Relaxed structures from a DFT study of an N dangling bond (backed by two Ga and one Al) near the interface of Si3N4 on the polar faces of Al0.25Ga0.75N

They can include metastable forms and reference structures, such as a clean host or a free molecule. Learned potentials proposed many of the starting structures, and made any amorphous part.

A reaction's end (Al20Ga55H22N146Si50, net moment 1 μB), relaxed in r2SCAN:
293
Lattice="11.4786 0 0 -0.4415 11.4701 0 -0.3003 -0.2072 23.7841" pbc="T T T"
H 7.272 10.324 0.014
N 10.197 1.204 0.47
N 0.043 6.635 0.534
N 9.175 4.411 0.675
N 6.989 1.985 0.777
N 3.832 2.719 0.828
N 0.749 3.524 0.832
N 6.089 5.032 0.76
N 2.125 8.903 0.836
N 10.562 9.685 0.812
N 4.304 11.083 0.772
N 1.635 0.422 0.938
N 8.305 7.375 0.912
N 5.25 8.051 0.912
N 3.094 5.806 0.971
N 7.469 10.429 0.998
Ga 8.741 2.501 1.236
Al 0.402 1.681 1.348
Ga 10.139 7.862 1.323
Al 9.249 10.973 1.305
Ga 6.536 0.282 1.417
Ga 3.36 0.896 1.43
Ga 5.688 3.194 1.391
Ga 10.951 4.876 1.394
Ga 7.836 5.576 1.438
Al 4.77 6.279 1.442
Ga 1.781 7.063 1.376
Al 0.839 10.193 1.404
Ga 2.572 4.084 1.456
Ga 6.991 8.639 1.536
Ga 3.902 9.334 1.489
N 8.79 2.518 3.245
N 9.228 10.941 3.224
N 0.357 1.758 3.264
N 5.661 3.324 3.349
N 10.965 4.849 3.305
N 10.103 7.845 3.284
N 0.861 10.079 3.315
N 6.527 0.209 3.365
N 3.491 0.958 3.376
N 2.575 4.058 3.4
N 7.825 5.55 3.361
N 4.824 6.331 3.364
N 1.735 7.116 3.368
N 6.949 8.617 3.445
N 3.896 9.324 3.415
Ga 1.684 0.448 3.913
Ga 10.097 1.245 3.935
Ga 6.997 2.017 3.925
Ga 9.201 4.289 3.945
Al 3.042 5.832 3.92
Ga 10.547 9.652 3.922
Ga 3.904 2.755 3.983
Ga 0.803 3.52 3.962
Al 6.087 5.06 3.967
Ga -0.035 6.612 3.987
Ga 8.333 7.346 3.97
Al 5.217 8.082 4.007
Al 2.137 8.861 3.991
Ga 7.456 10.438 3.963
Ga 4.344 11.147 4.028
N 2.998 5.846 5.844
N 1.693 0.463 5.886
N 10.097 1.23 5.888
N 6.987 1.96 5.896
N 3.895 2.753 5.925
N 0.774 3.546 5.916
N 9.252 4.302 5.895
N 6.106 5.045 5.852
N -0.031 6.561 5.937
N 8.336 7.362 5.906
N 5.191 8.132 5.886
N 2.164 8.855 5.892
N 10.536 9.654 5.874
N 7.422 10.458 5.915
N 4.369 11.132 5.979
Al 6.547 0.216 6.526
Ga 8.761 2.501 6.508
Ga 5.67 3.261 6.529
Ga 2.569 4.053 6.519
Al 10.982 4.804 6.518
Ga 7.873 5.56 6.492
Ga 4.774 6.322 6.513
Al 1.721 7.098 6.487
Ga 10.113 7.876 6.527
Ga 6.977 8.646 6.498
Al 3.893 9.368 6.519
Ga 0.831 10.148 6.545
Ga 9.211 10.918 6.537
Ga 3.453 0.966 6.558
Ga 0.385 1.74 6.554
N 6.537 0.217 8.43
N 8.758 2.504 8.449
N 10.992 4.792 8.413
N 7.827 5.555 8.427
N 1.726 7.098 8.377
N 6.945 8.627 8.442
N 3.922 9.331 8.408
N 3.422 1.003 8.521
N 0.418 1.702 8.524
N 5.631 3.286 8.487
N 2.611 4.008 8.479
N 4.828 6.317 8.471
N 10.107 7.913 8.468
N 0.847 10.193 8.518
N 9.212 10.916 8.489
Ga 9.199 4.313 9.025
Al 6.107 5.034 9.046
Ga -0.039 6.604 9.023
Ga 8.315 7.361 9.01
Al 5.222 8.092 9.025
Ga 10.088 1.237 9.106
Ga 6.981 2 9.088
Al 3.899 2.758 9.099
Ga 0.842 3.518 9.129
Ga 3.021 5.816 9.086
Ga 2.154 8.859 9.109
Ga 7.428 10.41 9.079
Ga 4.309 11.136 9.061
Al 1.718 0.455 9.166
Ga 10.559 9.695 9.186
N 9.194 4.314 10.948
N 6.128 5.003 10.94
N -0.017 6.644 10.945
N 8.343 7.383 10.918
N 5.21 8.089 10.912
N 3.902 2.766 10.999
N 2.965 5.843 11.034
N 7.431 10.412 11.041
N 4.263 11.05 11.001
N 1.687 0.455 11.091
N 10.069 1.297 11.05
N 7.039 1.982 11.059
N 0.818 3.496 11.129
N 2.179 8.807 11.076
N 10.558 9.756 11.205
Ga 10.966 4.868 11.523
Ga 6.465 0.168 11.586
Al 8.786 2.58 11.575
Ga 5.669 3.231 11.627
Ga 7.86 5.622 11.579
Ga 4.783 6.274 11.553
Ga 10.098 7.902 11.598
Ga 6.983 8.598 11.559
Al 3.928 9.269 11.603
Ga 3.476 0.97 11.707
Al 0.352 1.708 11.651
Al 1.669 7.072 11.673
Ga 2.604 4.059 11.78
Ga 9.13 11.027 11.753
Ga 0.943 10.118 11.865
H 0.228 1.509 13.229
H 3.723 1.126 13.286
N 6.092 0.009 13.417
N 8.941 2.946 13.382
N 10.791 5.203 13.449
N 6.977 8.284 13.446
N 8.072 5.772 13.494
N 5.005 6.112 13.45
N 1.392 7.153 13.544
N 9.99 7.82 13.491
N 4.056 8.695 13.552
N 5.574 3.144 13.722
N 2.951 4.278 13.654
N 9.02 -0.002 13.798
N 1.572 9.833 13.811
H 6.547 3.395 13.939
H -0.018 4.536 13.868
Si 9.145 4.567 13.931
H 4.259 9.63 13.947
Si 8.393 7.417 14.002
Si 5.487 7.621 14.04
Si -0.216 6.843 14.112
Si 4.553 4.659 14.209
H 0.442 2.652 14.29
Si 2.381 8.345 14.313
Si 5.602 1.344 14.443
H 9.32 10.973 14.35
Si 6.955 11.184 14.48
Si 8.837 1.723 14.561
N 0.549 3.391 14.999
N 7.258 1.386 15.14
Si 2.171 3.901 15.117
Si 0.893 10.606 15.105
N 1.523 0.808 15.373
N 10.667 10.65 15.528
N 9.199 4.322 15.599
N 3.368 2.74 15.704
N 8.462 7.859 15.709
N 4.656 0.465 15.765
N 10.092 1.838 15.765
N 5.685 7.657 15.752
N 6.586 10.178 15.784
N 4.707 4.838 15.941
N -0.386 6.794 15.864
Si 10.614 3.459 16.023
N 2.804 8.047 16.003
Si -0.103 0.81 16.132
Si 3.021 1.179 16.139
H 9.039 5.115 16.206
N 1.948 5.255 16.244
Si 7.033 8.59 16.292
Si 9.802 7.586 16.745
Si 4.368 7.929 16.746
N 1.28 10.023 16.746
Si 4.537 3.347 16.835
Si 5.265 10.865 16.774
H 6.424 2.068 16.92
Si 0.497 5.754 17.001
Si 3.441 5.396 17.052
Si -0.37 10.2 17.148
Si 2.505 9.166 17.448
N 4.241 9.577 17.382
N 11.071 4.211 17.464
N 5.697 2.368 17.576
H 6.806 6.046 17.689
N 2.594 1.353 17.788
N 10.294 8.919 17.789
N -0.148 0.317 17.858
N 9.394 6.435 17.938
N 6.853 0.122 18.027
N 4.052 6.703 17.951
N 7.081 8.768 18.005
N 3.492 4.005 18.051
H 2.035 0.616 18.192
N 0.6 6.751 18.436
H 8.748 2.138 18.491
Si 7.923 5.992 18.645
Si 7.37 10.361 18.732
Si 2.667 2.735 18.79
Si 10.059 3.887 18.903
Si 5.917 1.278 19.004
N 9.64 2.206 18.976
N 8.352 4.428 19.19
Si 10.563 6.513 19.221
N 2.104 8.85 19.186
Si 10.359 0.686 19.273
N 8.975 10.673 19.359
Si 10.107 9.298 19.492
Si 6.498 8.126 19.569
Si 4.269 6.281 19.676
N 4.977 -0.057 19.806
N 1.289 3.029 19.816
Si 1.6 7.269 19.788
N 10.925 4.979 19.929
N 3.8 2.31 19.986
N 5.423 4.907 20.017
N 2.555 5.856 20.113
N 7.495 6.862 20.099
N 4.89 7.928 20.122
N 6.394 2.478 20.225
N 9.895 7.773 20.167
N 6.638 9.756 20.171
Si 7.111 4.043 20.29
N 2.138 0.321 20.362
N -0.031 9.89 20.448
Si 1.715 10.066 20.431
Si 1.121 4.656 20.462
Si 3.771 0.745 20.648
Si 4.891 3.375 20.608
Si 4.779 9.739 20.654
Si 1.124 1.599 20.904
N 10.985 0.937 20.994
H -0.391 10.703 20.964
Si 8.692 7.376 21.319
N 0.697 7.37 21.404
H 0.156 8.235 21.363
N 3.137 9.885 21.524
Si 7.259 10.096 21.769
N 8.366 0.286 22.011
N 7.355 4.31 22.029
N 0.774 4.832 22.179
N 9.546 6.032 22.214
N 8.206 8.749 22.174
H 7.562 0.831 22.346
N 4.072 0.946 22.328
N 4.511 3.655 22.267
N 5.53 10.152 22.259
Si 9.806 1.259 22.368
N 1.667 2.3 22.39
N 10.111 3.038 22.375
H 5.524 6.15 22.381
Si -0.162 6.246 22.494
Si 8.961 4.406 22.683
Si 5.775 4.756 22.788
Si 4.048 10.831 22.806
Si 3.424 2.418 22.89
Si 0.37 3.353 22.892
H 3.229 6.509 22.897
H 1.909 8.661 23.599
H 10.209 9.454 23.572
H 7.945 7.328 23.685
H 4.961 7.89 23.673

A reaction's end (Al20Ga55H20N146Si50, net moment 1 μB), relaxed in r2SCAN:
291
Lattice="11.4786 0 0 -0.4415 11.4701 0 -0.3003 -0.2072 23.7841" pbc="T T T"
H 7.26 10.324 0.015
N 10.192 1.205 0.474
N 0.041 6.633 0.532
N 9.173 4.411 0.677
N 6.988 1.984 0.779
N 3.832 2.713 0.832
N 0.748 3.526 0.834
N 6.09 5.029 0.764
N 10.553 9.689 0.814
N 4.301 11.08 0.773
N 1.631 0.43 0.94
N 3.106 5.797 0.938
N 8.306 7.374 0.914
N 5.245 8.043 0.904
N 2.111 8.9 1.05
N 7.461 10.426 1
Ga 8.739 2.502 1.238
Ga 10.143 7.862 1.323
Al 9.24 10.975 1.307
Ga 6.532 0.283 1.42
Ga 3.358 0.893 1.434
Al 0.397 1.689 1.351
Ga 5.687 3.192 1.393
Ga 10.949 4.876 1.394
Ga 7.835 5.575 1.44
Al 4.765 6.27 1.445
Ga 1.792 7.032 1.352
Al 0.813 10.214 1.418
Ga 2.578 4.092 1.453
Ga 6.989 8.634 1.537
Ga 3.918 9.336 1.498
N 8.789 2.518 3.248
N 9.223 10.942 3.226
N 0.356 1.761 3.268
N 10.963 4.849 3.306
N 10.103 7.846 3.285
N 0.849 10.089 3.333
N 6.526 0.212 3.367
N 3.489 0.957 3.38
N 5.661 3.324 3.352
N 2.576 4.057 3.4
N 7.825 5.55 3.364
N 4.825 6.331 3.367
N 1.736 7.108 3.374
N 6.95 8.615 3.446
N 3.909 9.327 3.432
Ga 1.683 0.458 3.922
Ga 10.095 1.245 3.938
Ga 6.997 2.018 3.928
Ga 9.201 4.289 3.947
Al 3.045 5.828 3.922
Ga 10.537 9.652 3.93
Ga 3.903 2.756 3.985
Ga 0.803 3.523 3.963
Al 6.088 5.059 3.97
Ga -0.035 6.611 3.987
Ga 8.333 7.344 3.971
Al 5.221 8.078 4.014
Al 2.138 8.86 3.979
Ga 7.452 10.438 3.965
Ga 4.346 11.151 4.036
N 3 5.845 5.847
N 1.693 0.464 5.892
N 10.097 1.23 5.891
N 6.988 1.96 5.899
N 3.895 2.752 5.927
N 0.775 3.547 5.917
N 9.253 4.302 5.897
N 6.107 5.044 5.855
N -0.031 6.56 5.938
N 8.336 7.362 5.908
N 5.194 8.13 5.893
N 2.164 8.855 5.888
N 10.534 9.653 5.88
N 7.421 10.458 5.917
N 4.369 11.133 5.985
Al 6.548 0.216 6.531
Ga 8.761 2.502 6.511
Ga 5.67 3.261 6.532
Ga 2.569 4.053 6.521
Al 10.982 4.804 6.52
Ga 7.874 5.559 6.494
Ga 4.775 6.32 6.517
Al 1.722 7.099 6.486
Ga 10.113 7.875 6.53
Ga 6.978 8.645 6.503
Al 3.893 9.367 6.519
Ga 0.832 10.146 6.545
Ga 9.21 10.919 6.541
Ga 3.454 0.967 6.564
Ga 0.383 1.741 6.557
N 6.538 0.217 8.434
N 10.992 4.792 8.415
N 7.827 5.554 8.43
N 1.727 7.097 8.377
N 6.946 8.627 8.446
N 3.922 9.33 8.409
N 3.422 1.003 8.525
N 0.417 1.701 8.528
N 8.758 2.503 8.452
N 5.631 3.285 8.49
N 2.611 4.007 8.482
N 4.828 6.316 8.475
N 10.107 7.912 8.471
N 0.847 10.192 8.518
N 9.212 10.916 8.492
Ga 9.2 4.313 9.028
Al 6.108 5.033 9.05
Ga -0.037 6.604 9.025
Ga 8.315 7.36 9.014
Al 5.222 8.092 9.027
Ga 10.088 1.237 9.109
Ga 6.981 1.999 9.091
Al 3.899 2.758 9.103
Ga 0.842 3.518 9.132
Ga 3.021 5.816 9.088
Ga 2.154 8.858 9.111
Ga 7.428 10.409 9.084
Ga 4.31 11.135 9.064
Al 1.718 0.454 9.168
Ga 10.56 9.694 9.188
N 6.129 5.002 10.943
N -0.017 6.643 10.947
N 8.344 7.381 10.922
N 5.21 8.088 10.914
N 3.903 2.765 11.002
N 9.194 4.313 10.95
N 2.965 5.842 11.036
N 7.431 10.411 11.044
N 4.263 11.05 11.004
N 1.687 0.454 11.093
N 10.069 1.296 11.053
N 7.039 1.981 11.062
N 0.818 3.495 11.131
N 2.18 8.807 11.078
N 10.559 9.755 11.207
Ga 10.967 4.867 11.526
Ga 6.465 0.168 11.589
Al 8.786 2.579 11.578
Ga 5.67 3.23 11.631
Ga 7.861 5.621 11.582
Ga 4.783 6.273 11.555
Ga 10.099 7.901 11.601
Ga 6.983 8.596 11.562
Al 3.928 9.268 11.606
Ga 3.476 0.969 11.71
Al 0.352 1.707 11.653
Al 1.67 7.071 11.675
Ga 2.604 4.058 11.782
Ga 9.131 11.025 11.756
Ga 0.944 10.117 11.868
H 0.228 1.507 13.23
H 3.721 1.125 13.288
N 6.093 0.008 13.42
N 8.941 2.945 13.384
N 6.978 8.283 13.449
N 10.792 5.202 13.451
N 8.073 5.771 13.497
N 5.006 6.111 13.453
N 1.393 7.152 13.546
N 9.991 7.819 13.494
N 4.056 8.694 13.555
N 5.575 3.143 13.725
N 2.952 4.276 13.656
N 9.021 -0.004 13.801
N 1.572 9.832 13.813
H 6.548 3.394 13.942
H -0.018 4.535 13.871
Si 9.146 4.566 13.934
H 4.259 9.629 13.95
Si 8.394 7.416 14.005
Si 5.487 7.62 14.042
Si -0.215 6.842 14.115
Si 4.554 4.657 14.211
H 0.442 2.651 14.291
Si 2.381 8.344 14.315
Si 5.604 1.343 14.447
H 9.321 10.971 14.353
Si 6.956 11.183 14.483
Si 8.838 1.721 14.564
N 0.549 3.389 15
N 7.259 1.385 15.143
Si 2.171 3.898 15.118
Si 0.893 10.604 15.108
N 1.523 0.806 15.375
N 10.667 10.648 15.531
N 9.2 4.32 15.602
N 3.369 2.738 15.706
N 8.462 7.857 15.713
N 4.657 0.464 15.768
N 10.093 1.836 15.767
N 5.686 7.655 15.754
N 6.586 10.177 15.787
N 4.707 4.837 15.943
N -0.385 6.792 15.867
Si 10.614 3.457 16.025
N 2.804 8.046 16.005
Si -0.103 0.808 16.135
Si 3.021 1.177 16.142
H 9.04 5.114 16.208
N 1.948 5.253 16.245
Si 7.033 8.588 16.295
Si 9.803 7.584 16.748
Si 4.368 7.928 16.747
N 1.281 10.022 16.748
Si 4.538 3.345 16.837
Si 5.266 10.864 16.777
H 6.425 2.068 16.924
Si 0.498 5.751 17.003
Si 3.441 5.394 17.052
Si -0.369 10.198 17.151
N 4.242 9.576 17.385
N 11.072 4.208 17.467
Si 2.505 9.165 17.452
N 5.698 2.369 17.579
H 6.809 6.046 17.69
N 2.594 1.351 17.79
N 10.297 8.916 17.793
N -0.148 0.316 17.861
N 9.397 6.433 17.941
N 6.854 0.122 18.03
N 4.052 6.701 17.951
N 7.082 8.767 18.008
N 3.492 4.004 18.053
H 2.038 0.613 18.195
N 0.604 6.745 18.439
H 8.745 2.136 18.498
Si 7.926 5.991 18.647
Si 7.37 10.36 18.735
Si 2.668 2.732 18.793
Si 10.059 3.885 18.905
Si 5.918 1.279 19.008
N 9.639 2.204 18.979
N 8.351 4.427 19.194
Si 10.566 6.511 19.225
N 2.103 8.848 19.188
Si 10.359 0.684 19.276
N 8.976 10.671 19.362
Si 10.108 9.296 19.496
Si 6.499 8.124 19.571
Si 4.271 6.278 19.674
N 4.98 -0.058 19.808
N 1.291 3.026 19.819
Si 1.603 7.266 19.792
N 10.926 4.976 19.931
N 3.802 2.305 19.986
N 5.421 4.904 20.018
N 2.562 5.857 20.125
N 7.495 6.861 20.101
N 4.891 7.924 20.123
N 6.396 2.479 20.23
N 9.895 7.771 20.169
N 6.638 9.754 20.173
Si 7.106 4.047 20.292
N 2.137 0.318 20.364
Si 1.715 10.061 20.436
Si 1.122 4.653 20.466
N -0.031 9.887 20.453
Si 4.89 3.371 20.611
Si 3.771 0.74 20.651
Si 4.78 9.739 20.654
Si 1.124 1.596 20.907
N 10.983 0.936 20.997
H -0.391 10.699 20.97
Si 8.692 7.373 21.322
N 0.698 7.362 21.402
H 0.172 8.236 21.375
N 3.141 9.886 21.519
Si 7.258 10.093 21.772
N 8.364 0.283 22.014
N 7.346 4.323 22.033
N 0.773 4.83 22.181
N 9.545 6.031 22.214
N 8.203 8.745 22.177
H 7.559 0.828 22.347
N 4.068 0.94 22.331
N 4.507 3.648 22.269
N 5.528 10.147 22.262
Si 9.803 1.259 22.37
N 1.664 2.297 22.394
N 10.105 3.038 22.376
H 5.469 6.143 22.392
Si -0.162 6.245 22.493
Si 8.956 4.407 22.685
Si 5.763 4.753 22.794
Si 4.042 10.822 22.806
Si 3.421 2.412 22.895
Si 0.368 3.352 22.894
H 10.206 9.46 23.573
H 7.947 7.328 23.687
H 4.97 7.897 23.668

A reaction's end (Al20Ga55H22N146Si50, net moment 1 μB), relaxed in HSE06:
293
Lattice="11.4786 0 0 -0.4415 11.4701 0 -0.3003 -0.2072 23.7841" pbc="T T T"
H 7.291 10.309 0.022
N 10.192 1.211 0.476
N 0.038 6.638 0.526
N 9.171 4.415 0.677
N 6.988 1.985 0.802
N 3.83 2.715 0.832
N 0.748 3.532 0.834
N 6.09 5.03 0.77
N 10.553 9.694 0.829
N 4.299 11.076 0.767
N 8.31 7.378 0.923
N 5.256 8.043 0.939
N 1.629 0.433 0.956
N 3.105 5.796 0.977
N 7.465 10.425 1.009
N 2.108 8.904 1.073
Ga 8.739 2.506 1.243
Ga 10.144 7.866 1.334
Al 9.241 10.981 1.32
Ga 6.534 0.279 1.421
Ga 3.36 0.894 1.436
Al 0.397 1.693 1.356
Ga 5.684 3.195 1.399
Ga 10.947 4.879 1.391
Ga 7.834 5.58 1.444
Ga 1.783 7.029 1.368
Al 0.808 10.223 1.439
Ga 2.577 4.086 1.465
Al 4.768 6.27 1.469
Ga 3.926 9.337 1.511
Ga 6.997 8.635 1.557
N 9.222 10.945 3.238
N 0.354 1.766 3.274
N 8.789 2.522 3.254
N 10.961 4.854 3.306
N 10.102 7.848 3.296
N 0.849 10.093 3.348
N 6.524 0.211 3.371
N 3.491 0.959 3.384
N 5.659 3.326 3.359
N 2.572 4.055 3.41
N 7.825 5.553 3.369
N 4.827 6.332 3.385
N 1.731 7.111 3.382
N 3.909 9.331 3.442
N 6.952 8.618 3.463
Ga 1.684 0.463 3.925
Ga 10.094 1.25 3.944
Ga 6.996 2.019 3.928
Al 3.042 5.829 3.925
Ga 10.536 9.653 3.94
Ga 3.902 2.758 3.993
Ga 0.798 3.529 3.968
Ga 9.201 4.292 3.952
Al 6.089 5.058 3.98
Ga -0.038 6.612 3.996
Ga 8.332 7.345 3.983
Al 5.221 8.081 4.026
Al 2.138 8.861 3.99
Ga 7.449 10.442 3.975
Ga 4.345 11.153 4.044
N 1.691 0.469 5.896
N 10.094 1.232 5.896
N 6.986 1.962 5.902
N 3.892 2.754 5.933
N 0.771 3.55 5.922
N 9.25 4.304 5.902
N 6.106 5.045 5.864
N 2.997 5.846 5.852
N -0.035 6.563 5.945
N 8.334 7.364 5.918
N 5.192 8.132 5.902
N 2.161 8.857 5.896
N 10.53 9.656 5.888
N 7.419 10.461 5.926
N 4.366 11.136 5.992
Al 6.545 0.218 6.537
Ga 8.759 2.503 6.514
Ga 5.666 3.262 6.536
Ga 2.566 4.055 6.525
Al 10.98 4.806 6.527
Ga 7.872 5.561 6.501
Ga 4.772 6.322 6.52
Al 1.72 7.099 6.49
Ga 10.111 7.878 6.539
Ga 6.975 8.649 6.51
Al 3.891 9.369 6.524
Ga 0.829 10.151 6.548
Ga 9.207 10.923 6.548
Ga 3.45 0.97 6.569
Ga 0.381 1.744 6.561
N 6.534 0.22 8.44
N 10.988 4.794 8.421
N 7.824 5.557 8.436
N 1.723 7.099 8.381
N 3.918 9.333 8.414
N 3.419 1.005 8.529
N 0.412 1.705 8.53
N 8.754 2.506 8.456
N 5.628 3.287 8.493
N 2.607 4.011 8.485
N 4.823 6.318 8.478
N 10.102 7.914 8.479
N 6.943 8.63 8.453
N 0.842 10.195 8.521
N 9.207 10.919 8.498
Ga 9.195 4.314 9.031
Ga -0.042 6.606 9.027
Ga 8.31 7.363 9.019
Al 5.218 8.093 9.03
Ga 10.084 1.24 9.111
Ga 6.977 2.003 9.095
Al 3.894 2.762 9.106
Ga 0.839 3.52 9.133
Al 6.103 5.036 9.054
Ga 3.017 5.819 9.092
Ga 2.15 8.861 9.11
Ga 7.423 10.412 9.089
Ga 4.307 11.137 9.066
Al 1.713 0.457 9.169
Ga 10.556 9.698 9.193
N 6.122 5.003 10.947
N 8.337 7.384 10.926
N 5.205 8.088 10.917
N 3.897 2.769 11.005
N 9.19 4.316 10.954
N 2.959 5.845 11.038
N -0.024 6.645 10.95
N 4.26 11.05 11.006
N 1.681 0.455 11.091
N 10.063 1.299 11.054
N 7.033 1.984 11.064
N 0.814 3.5 11.129
N 2.172 8.81 11.077
N 7.425 10.414 11.051
N 10.552 9.758 11.211
Ga 10.963 4.869 11.527
Ga 6.46 0.171 11.594
Al 0.348 1.712 11.647
Al 8.781 2.582 11.578
Ga 5.664 3.232 11.631
Ga 7.855 5.623 11.583
Ga 4.777 6.274 11.559
Ga 10.092 7.903 11.603
Ga 6.977 8.598 11.566
Al 3.92 9.267 11.602
Ga 3.47 0.969 11.705
Al 1.663 7.076 11.677
Ga 2.598 4.062 11.783
Ga 9.126 11.031 11.757
Ga 0.937 10.12 11.867
H 0.231 1.51 13.226
H 3.702 1.124 13.288
N 6.09 0.03 13.427
N 8.937 2.949 13.383
N 10.789 5.202 13.453
N 8.069 5.77 13.496
N 5.002 6.106 13.456
N 1.379 7.162 13.548
N 9.978 7.816 13.494
N 6.968 8.278 13.451
N 4.046 8.691 13.554
N 5.565 3.143 13.734
N 2.941 4.284 13.659
N 9.014 0.009 13.809
N 1.565 9.838 13.814
H 6.534 3.399 13.949
H -0.026 4.538 13.877
Si 9.146 4.569 13.929
H 4.253 9.623 13.945
Si 8.383 7.412 14.007
Si 5.477 7.616 14.042
Si -0.227 6.844 14.113
Si 4.541 4.656 14.217
H 0.444 2.654 14.306
Si 2.371 8.352 14.313
H 9.311 10.988 14.361
Si 5.604 1.359 14.456
Si 6.949 11.2 14.49
Si 8.836 1.731 14.568
N 0.548 3.395 15.008
Si 2.166 3.912 15.126
Si 0.891 10.612 15.109
N 7.257 1.396 15.152
N 1.522 0.813 15.381
N 10.667 10.662 15.529
N 9.196 4.321 15.596
N 3.362 2.751 15.707
N 8.451 7.86 15.712
N 4.654 0.483 15.77
N 10.095 1.844 15.766
N 5.677 7.662 15.752
N 6.578 10.187 15.787
N 4.689 4.845 15.948
N -0.401 6.793 15.863
Si 10.61 3.465 16.024
N 2.797 8.055 16.004
Si -0.101 0.817 16.135
Si 3.019 1.191 16.145
H 9.033 5.11 16.203
N 1.933 5.26 16.254
Si 7.023 8.597 16.288
Si 9.793 7.588 16.747
Si 4.361 7.939 16.745
N 1.274 10.029 16.746
Si 4.524 3.355 16.842
Si 5.26 10.876 16.776
H 6.405 2.067 16.923
Si 0.476 5.757 17.003
Si 3.426 5.403 17.056
Si -0.376 10.207 17.148
Si 2.498 9.17 17.443
N 4.231 9.586 17.374
N 11.056 4.222 17.466
N 5.682 2.372 17.578
H 6.797 6.061 17.696
N 2.587 1.367 17.79
N 10.286 8.924 17.784
N -0.153 0.322 17.858
N 9.389 6.438 17.942
N 4.041 6.713 17.949
N 6.836 0.133 18.029
N 7.072 8.78 18.003
N 3.487 4.015 18.061
H 2.029 0.63 18.193
N 0.585 6.757 18.43
H 8.736 2.151 18.524
Si 7.918 6.003 18.649
Si 7.359 10.372 18.727
Si 2.665 2.741 18.799
Si 10.05 3.901 18.903
Si 5.899 1.294 19.006
N 9.642 2.219 18.977
N 8.344 4.439 19.198
Si 10.555 6.525 19.228
N 2.096 8.853 19.177
Si 10.357 0.695 19.274
N 8.966 10.685 19.35
Si 10.094 9.308 19.482
Si 6.49 8.135 19.564
Si 4.26 6.291 19.668
N 4.975 -0.045 19.804
N 1.287 3.041 19.822
Si 1.585 7.272 19.773
N 10.919 4.988 19.93
N 3.797 2.308 19.992
N 5.41 4.918 20.03
N 2.545 5.866 20.107
N 7.481 6.868 20.1
N 4.883 7.941 20.11
N 6.385 2.497 20.223
N 9.872 7.788 20.162
N 6.632 9.765 20.167
Si 7.094 4.066 20.294
N 2.127 0.33 20.355
N -0.038 9.898 20.431
Si 1.707 10.073 20.416
Si 1.114 4.669 20.461
Si 4.883 3.379 20.614
Si 4.779 9.759 20.641
Si 3.761 0.738 20.655
Si 1.12 1.611 20.903
N 10.981 0.945 20.997
H -0.395 10.707 20.951
Si 8.676 7.383 21.317
H 0.131 8.228 21.328
N 0.663 7.36 21.366
N 3.138 9.916 21.496
Si 7.252 10.099 21.767
N 8.368 0.283 22.023
N 7.344 4.323 22.034
N 0.767 4.839 22.178
N 9.533 6.038 22.211
N 8.184 8.748 22.178
N 5.522 10.158 22.249
H 7.563 0.831 22.342
N 4.059 0.946 22.333
N 4.504 3.652 22.274
Si 9.806 1.262 22.375
N 1.661 2.307 22.393
N 10.105 3.042 22.384
H 5.483 6.143 22.398
H 3.261 7.638 22.415
Si -0.178 6.248 22.48
Si 8.952 4.412 22.686
H 3.222 6.953 22.71
Si 5.764 4.752 22.797
Si 4.041 10.832 22.799
Si 3.416 2.418 22.894
Si 0.364 3.359 22.893
H 10.212 9.471 23.591
H 7.952 7.337 23.699
H 4.974 7.881 23.704
